Relaxed structures: SrCuZnGe2

The outermost plane of Zn on both faces of a (100) film of SrCuZnGe2 was replaced by Ag, Cd or In. The film has 20 atoms in its cell. They relaxed, at the in-plane lattice that an earlier step gave it.

A (100) film of SrCuZnGe2, about 9 Å thick (on the ordered crystal's own axes), relaxed in PBEsol:
20
Lattice="4.2794 0 0 0 10.3355 0 0 0 19.4194" pbc="T T F"
Zn 1.07 1.541 6.357
Ge 1.07 4.071 6.365
Ge 3.21 10.334 6.36
Sr 1.07 7.608 6.495
Cu 3.21 5.051 6.814
Ge 1.07 0.085 8.487
Sr 3.21 2.602 8.621
Cu 1.07 5.184 8.57
Zn 3.21 8.972 8.59
Ge 3.21 6.451 8.738
Ge 1.07 3.884 10.682
Zn 1.07 1.363 10.829
Cu 3.21 5.151 10.849
Sr 1.07 7.734 10.799
Ge 3.21 10.25 10.932
Cu 1.07 5.284 12.606
Sr 3.21 2.727 12.925
Ge 1.07 0.001 13.059
Ge 3.21 6.264 13.055
Zn 3.21 8.795 13.062

A (100) film of SrCuZnGe2, about 9 Å thick (on the ordered crystal's own axes), relaxed in r2SCAN:
20
Lattice="4.2794 0 0 0 10.3355 0 0 0 19.4194" pbc="T T F"
Ge 3.21 0.012 6.288
Zn 1.07 1.555 6.318
Ge 1.07 4.101 6.328
Sr 1.07 7.619 6.43
Cu 3.21 5.057 6.787
Ge 1.07 0.093 8.455
Sr 3.21 2.597 8.612
Cu 1.07 5.189 8.57
Zn 3.21 8.989 8.556
Ge 3.21 6.462 8.713
Ge 1.07 3.873 10.707
Cu 3.21 5.147 10.849
Sr 1.07 7.739 10.807
Zn 1.07 1.346 10.864
Ge 3.21 10.243 10.964
Cu 1.07 5.278 12.633
Sr 3.21 2.716 12.989
Ge 3.21 6.234 13.092
Zn 3.21 8.78 13.102
Ge 1.07 10.324 13.131

A (100) film of SrCuZnGe2, about 9 Å thick (on the ordered crystal's own axes), with Ag for the outermost Zn, relaxed in PBEsol:
20
Lattice="4.2794 0 0 0 10.3355 0 0 0 19.705" pbc="T T F"
Ge 1.07 4.24 6.427
Ag 1.07 1.64 6.471
Sr 1.07 7.651 6.685
Ge 3.21 10.292 6.677
Cu 3.21 5.178 6.928
Ge 1.07 0.025 8.571
Sr 3.21 2.682 8.668
Cu 1.07 5.226 8.674
Zn 3.21 8.943 8.913
Ge 3.21 6.434 8.967
Ge 1.07 3.902 10.738
Zn 1.07 1.393 10.792
Cu 3.21 5.109 11.031
Sr 1.07 7.654 11.037
Ge 3.21 10.31 11.134
Cu 1.07 5.157 12.777
Ge 1.07 0.043 13.028
Sr 3.21 2.684 13.02
Ag 3.21 8.695 13.234
Ge 3.21 6.096 13.278

A (100) film of SrCuZnGe2, about 9 Å thick (on the ordered crystal's own axes), with Ag for the outermost Zn, relaxed in r2SCAN:
20
Lattice="4.2794 0 0 0 10.3355 0 0 0 19.705" pbc="T T F"
Ag 1.07 1.698 6.391
Ge 1.07 4.307 6.383
Sr 1.07 7.669 6.63
Ge 3.21 10.293 6.656
Cu 3.21 5.211 6.906
Ge 1.07 0.054 8.516
Sr 3.21 2.691 8.64
Cu 1.07 5.232 8.675
Zn 3.21 8.959 8.919
Ge 3.21 6.453 8.955
Ge 1.07 3.883 10.75
Zn 1.07 1.376 10.786
Cu 3.21 5.103 11.03
Sr 1.07 7.644 11.065
Ge 3.21 10.282 11.189
Cu 1.07 5.125 12.799
Ge 1.07 0.043 13.049
Sr 3.21 2.667 13.075
Ge 3.21 6.028 13.322
Ag 3.21 8.637 13.314

A (100) film of SrCuZnGe2, about 9 Å thick (on the ordered crystal's own axes), with Cd for the outermost Zn, relaxed in PBEsol:
20
Lattice="4.2794 0 0 0 10.3355 0 0 0 19.705" pbc="T T F"
Cd 1.07 1.604 6.218
Ge 1.07 4.271 6.405
Ge 3.21 10.202 6.496
Sr 1.07 7.623 6.632
Cu 3.21 5.14 6.953
Ge 1.07 0.083 8.602
Sr 3.21 2.613 8.712
Cu 1.07 5.197 8.694
Zn 3.21 8.969 8.79
Ge 3.21 6.454 8.929
Ge 1.07 3.881 10.776
Zn 1.07 1.366 10.915
Cu 3.21 5.138 11.011
Sr 1.07 7.722 10.992
Ge 3.21 10.253 11.103
Cu 1.07 5.196 12.751
Sr 3.21 2.712 13.073
Ge 1.07 0.134 13.209
Ge 3.21 6.064 13.3
Cd 3.21 8.731 13.487

A (100) film of SrCuZnGe2, about 9 Å thick (on the ordered crystal's own axes), with Cd for the outermost Zn, relaxed in r2SCAN:
20
Lattice="4.2794 0 0 0 10.3355 0 0 0 19.705" pbc="T T F"
Cd 1.07 1.626 6.157
Ge 1.07 4.304 6.377
Ge 3.21 10.213 6.427
Sr 1.07 7.638 6.57
Cu 3.21 5.147 6.933
Ge 1.07 0.088 8.569
Sr 3.21 2.606 8.701
Cu 1.07 5.202 8.701
Zn 3.21 8.988 8.757
Ge 3.21 6.47 8.906
Ge 1.07 3.866 10.799
Zn 1.07 1.347 10.948
Cu 3.21 5.134 11.004
Sr 1.07 7.73 11.004
Ge 3.21 10.247 11.136
Cu 1.07 5.188 12.772
Sr 3.21 2.698 13.135
Ge 1.07 0.122 13.278
Ge 3.21 6.031 13.328
Cd 3.21 8.71 13.548

A (100) film of SrCuZnGe2, about 9 Å thick (on the ordered crystal's own axes), with In for the outermost Zn, relaxed in PBEsol:
20
Lattice="4.2794 0 0 0 10.3355 0 0 0 19.705" pbc="T T F"
In 1.07 1.478 6.203
Ge 3.21 10.103 6.378
Ge 1.07 4.19 6.464
Sr 1.07 7.586 6.601
Cu 3.21 5.064 6.973
Ge 1.07 0.055 8.708
Cu 1.07 5.177 8.741
Zn 3.21 8.961 8.712
Sr 3.21 2.569 8.762
Ge 3.21 6.467 8.878
Ge 1.07 3.869 10.827
Sr 1.07 7.766 10.943
Zn 1.07 1.374 10.993
Cu 3.21 5.159 10.964
Ge 3.21 10.281 10.997
Cu 1.07 5.272 12.732
Sr 3.21 2.749 13.104
Ge 3.21 6.145 13.241
Ge 1.07 0.233 13.327
In 3.21 8.858 13.502

A (100) film of SrCuZnGe2, about 9 Å thick (on the ordered crystal's own axes), with In for the outermost Zn, relaxed in r2SCAN:
20
Lattice="4.2794 0 0 0 10.3355 0 0 0 19.705" pbc="T T F"
In 1.07 1.398 6.186
Ge 3.21 10.056 6.229
Ge 1.07 4.124 6.461
Sr 1.07 7.566 6.524
Cu 3.21 5.022 6.97
Zn 3.21 8.973 8.624
Ge 1.07 0.032 8.741
Cu 1.07 5.168 8.716
Sr 3.21 2.538 8.763
Ge 3.21 6.469 8.863
Ge 1.07 3.866 10.842
Sr 1.07 7.797 10.942
Cu 3.21 5.167 10.988
Ge 3.21 10.303 10.964
Zn 1.07 1.362 11.081
Cu 1.07 5.314 12.735
Sr 3.21 2.77 13.181
Ge 3.21 6.212 13.244
Ge 1.07 0.279 13.476
In 3.21 8.938 13.519
